Relaxed surfaces of Ba3YMg4 (P4/mmm)

Miller indices refer to the conventional cell with roughly a = 4.1 Å, c = 17.4 Å. A slab's termination, or an adsorbate's site, needn't be the most stable one. Unless it was free, the lattice is the bulk crystal's, which may come from another functional.

A (001) slab (3 Ba, 4 Mg and 1 Y atoms, net moment 0.2 μB), relaxed in r2SCAN with the first 4 atoms held:
8
Lattice="4.1422 0 0 0 4.1422 0 0 0 31.0005" pbc="T T F"
Ba 0 0 12.6
Mg 2.071 2.071 15.022
Y 0 0 16.665
Mg 2.071 2.071 18.308
Ba 0 0 8.037
Mg 2.071 2.071 10.228
Ba 0 0 20.747
Mg 2.071 2.071 23.135

A (110) slab (12 Ba, 16 Mg and 4 Y atoms, net moment 2.6 μB), relaxed in r2SCAN with the first 16 atoms held:
32
Lattice="5.858 0 0 0 17.5302 0 0 0 24.587" pbc="T T F"
Ba 0 0 10.829
Mg 2.929 2.33 10.829
Ba 0 4.7 10.829
Mg 2.929 7.122 10.829
Y 0 8.765 10.829
Mg 2.929 10.408 10.829
Ba 0 12.83 10.829
Mg 2.929 15.2 10.829
Ba 2.929 0 13.758
Mg 0 2.33 13.758
Ba 2.929 4.7 13.758
Mg 0 7.122 13.758
Y 2.929 8.765 13.758
Mg 0 10.408 13.758
Ba 2.929 12.83 13.758
Mg 0 15.2 13.758
Ba 2.929 4.72 7.701
Ba 2.929 12.81 7.701
Ba 2.929 0 7.751
Mg 0 7.151 8.024
Mg 0 10.379 8.024
Mg 0 2.33 8.113
Mg 0 15.2 8.113
Y 2.929 8.765 8.179
Y 0 8.765 16.408
Mg 2.929 2.33 16.474
Mg 2.929 15.2 16.474
Mg 2.929 7.151 16.563
Mg 2.929 10.379 16.563
Ba 0 0 16.836
Ba 0 4.72 16.886
Ba 0 12.81 16.886

A (111) slab (24 Ba, 32 Mg and 8 Y atoms, net moment 2.5 μB), relaxed in r2SCAN:
64
Lattice="11.716 0 0 2.929 17.7732 0 0 0 27.3558" pbc="T T F"
Ba 11.719 0.18 7.682
Ba 5.857 4.942 8.23
Mg 3.058 2.334 8.376
Mg 8.665 2.353 8.388
Ba 11.723 4.689 8.397
Mg 8.799 7.036 9.296
Mg 2.922 7.053 9.298
Ba 5.839 12.72 9.694
Ba 11.735 12.714 9.688
Y 11.717 8.608 9.812
Mg 8.793 10.21 9.783
Y 5.861 8.609 9.856
Mg 2.927 10.226 9.874
Mg 5.86 1.922 10.279
Mg 2.922 15.156 10.318
Ba 5.914 17.347 10.714
Ba 11.66 17.362 10.724
Mg 8.792 14.934 10.804
Mg 11.72 1.79 10.942
Ba 2.962 4.018 11.468
Ba 8.759 4.029 11.481
Mg 5.857 6.339 12.019
Mg 11.721 6.361 11.967
Y 2.927 8.142 12.335
Y 8.793 8.161 12.332
Mg 5.797 10.01 12.645
Mg 11.776 9.988 12.627
Ba 8.79 12.145 12.889
Ba 2.928 12.398 12.891
Mg 6.043 14.54 13.024
Mg 11.536 14.55 13.015
Ba 2.931 16.627 13.604
Ba 8.785 16.989 13.752
Mg 2.744 1.302 14.332
Mg 8.967 1.292 14.341
Ba 5.859 3.444 14.465
Ba 11.713 3.697 14.467
Mg 2.99 5.833 14.711
Mg 8.727 5.854 14.729
Y 5.86 7.701 15.02
Y 11.71 7.682 15.024
Mg 2.93 9.503 15.337
Mg 8.782 9.481 15.389
Ba 5.825 11.824 15.888
Ba 11.744 11.814 15.875
Mg 8.783 14.052 16.414
Mg 11.711 0.908 16.552
Ba 5.802 16.268 16.642
Ba 11.772 16.253 16.632
Mg 5.865 0.687 17.038
Mg 2.927 13.921 17.077
Mg 5.86 5.617 17.482
Y 2.926 7.234 17.5
Y 8.786 7.234 17.544
Mg 11.71 5.632 17.573
Ba 2.948 3.123 17.662
Ba 8.769 3.129 17.668
Mg 5.865 8.79 18.057
Mg 11.704 8.806 18.06
Ba 8.78 11.153 18.959
Mg 5.729 13.508 18.98
Mg 11.838 13.489 18.967
Ba 2.93 10.901 19.126
Ba 8.784 15.662 19.673

A (103) slab (24 Ba, 32 Mg and 8 Y atoms, net moment 0.9 μB), relaxed in r2SCAN with the first 26 atoms held:
64
Lattice="4.1422 0 0 0 42.9758 0 0 0 29.3172" pbc="T T F"
Ba 0 20.532 12.308
Ba 0 42.02 12.308
Mg 2.071 17.4 12.627
Mg 2.071 38.888 12.627
Ba 0 14.301 12.969
Ba 0 35.789 12.969
Mg 2.071 11.203 13.311
Mg 2.071 32.691 13.311
Ba 0 8.071 13.63
Ba 0 29.559 13.63
Mg 2.071 4.898 13.919
Mg 2.071 26.386 13.919
Y 0 2.36 14.659
Y 0 23.848 14.659
Mg 2.071 21.31 15.398
Mg 2.071 42.797 15.398
Ba 0 18.136 15.687
Ba 0 39.624 15.687
Mg 2.071 15.004 16.006
Mg 2.071 36.492 16.006
Ba 0 11.906 16.348
Ba 0 33.394 16.348
Mg 2.071 8.808 16.691
Mg 2.071 30.295 16.691
Ba 0 5.676 17.009
Ba 0 27.164 17.009
Y 0 6.757 8.355
Ba 0 1.365 8.833
Mg 2.071 4.383 8.897
Ba 0 23.032 8.887
Mg 2.071 26.195 8.896
Mg 2.071 19.915 9.336
Mg 2.071 41.274 9.396
Ba 0 16.814 9.534
Ba 0 38.209 9.524
Mg 2.071 13.656 10.024
Mg 2.071 35.078 10.037
Ba 0 10.408 10.189
Ba 0 31.942 10.235
Mg 2.071 7.245 10.746
Mg 2.071 28.672 10.718
Y 0 4.686 11.378
Y 0 26.104 11.417
Mg 2.071 2.15 11.956
Mg 2.071 23.61 12.039
Mg 2.071 2.597 17.278
Mg 2.071 24.057 17.361
Y 0 0.103 17.9
Y 0 21.521 17.939
Mg 2.071 18.963 18.572
Mg 2.071 40.511 18.599
Ba 0 15.8 19.128
Ba 0 37.242 19.082
Mg 2.071 12.551 19.293
Mg 2.071 34.105 19.28
Ba 0 9.393 19.784
Ba 0 30.975 19.793
Mg 2.071 27.91 19.921
Mg 2.071 6.292 19.981
Mg 2.071 0.013 20.422
Ba 0 3.176 20.43
Mg 2.071 21.824 20.42
Ba 0 24.842 20.485
Y 0 19.45 20.963

A (104) slab (12 Ba, 16 Mg and 4 Y atoms, net moment 2.2 μB), relaxed in r2SCAN with the first 16 atoms held:
32
Lattice="4.1422 0 0 0 24.1213 0 0 0 25.5844" pbc="T T F"
Mg 2.071 3.296 10.91
Ba 0 6.479 11.069
Mg 2.071 9.624 11.192
Y 0 0.679 11.287
Ba 0 12.74 11.287
Mg 2.071 15.856 11.382
Ba 0 19.001 11.505
Mg 2.071 22.184 11.664
Mg 2.071 0.451 13.921
Ba 0 3.633 14.079
Mg 2.071 6.779 14.202
Ba 0 9.895 14.297
Y 0 21.955 14.297
Mg 2.071 13.011 14.393
Ba 0 16.156 14.516
Mg 2.071 19.339 14.674
Mg 2.071 5.946 8.118
Ba 0 9.298 8.057
Ba 0 15.641 8.235
Mg 2.071 12.451 8.273
Ba 0 21.868 8.443
Y 0 3.303 8.476
Mg 2.071 18.719 8.506
Mg 2.071 0.785 8.774
Mg 2.071 21.85 16.81
Ba 0 0.767 17.142
Mg 2.071 3.916 17.078
Y 0 19.332 17.109
Ba 0 6.994 17.35
Mg 2.071 10.184 17.312
Ba 0 13.337 17.528
Mg 2.071 16.689 17.467

A (112) slab (12 Ba, 16 Mg and 4 Y atoms, net moment 0.3 μB), relaxed in r2SCAN:
32
Lattice="5.858 0 0 0 18.4831 0 0 0 28.2132" pbc="T T F"
Mg 0 1.29 8.155
Ba 2.929 3.841 8.329
Mg 0 5.875 9.662
Ba 0 16.48 9.771
Mg 2.929 0.46 9.955
Y 2.929 7.329 10.418
Mg 0 8.923 10.737
Ba 2.929 11.462 10.905
Ba 0 2.487 11.32
Mg 2.929 4.73 12.162
Mg 0 13.537 12.162
Ba 2.929 15.804 12.64
Y 0 6.446 12.836
Mg 2.929 8.228 13.408
Mg 0 17.8 13.694
Ba 2.929 1.539 14.09
Ba 0 10.446 14.123
Mg 2.929 12.668 14.519
Mg 0 3.756 14.805
Y 2.929 5.539 15.378
Ba 0 14.664 15.574
Mg 0 7.255 16.051
Mg 2.929 16.931 16.051
Ba 2.929 9.498 16.893
Ba 0 0.523 17.308
Mg 2.929 3.062 17.477
Y 0 4.656 17.795
Mg 0 11.525 18.258
Ba 2.929 13.988 18.442
Mg 2.929 6.11 18.551
Ba 0 8.144 19.884
Mg 2.929 10.695 20.058
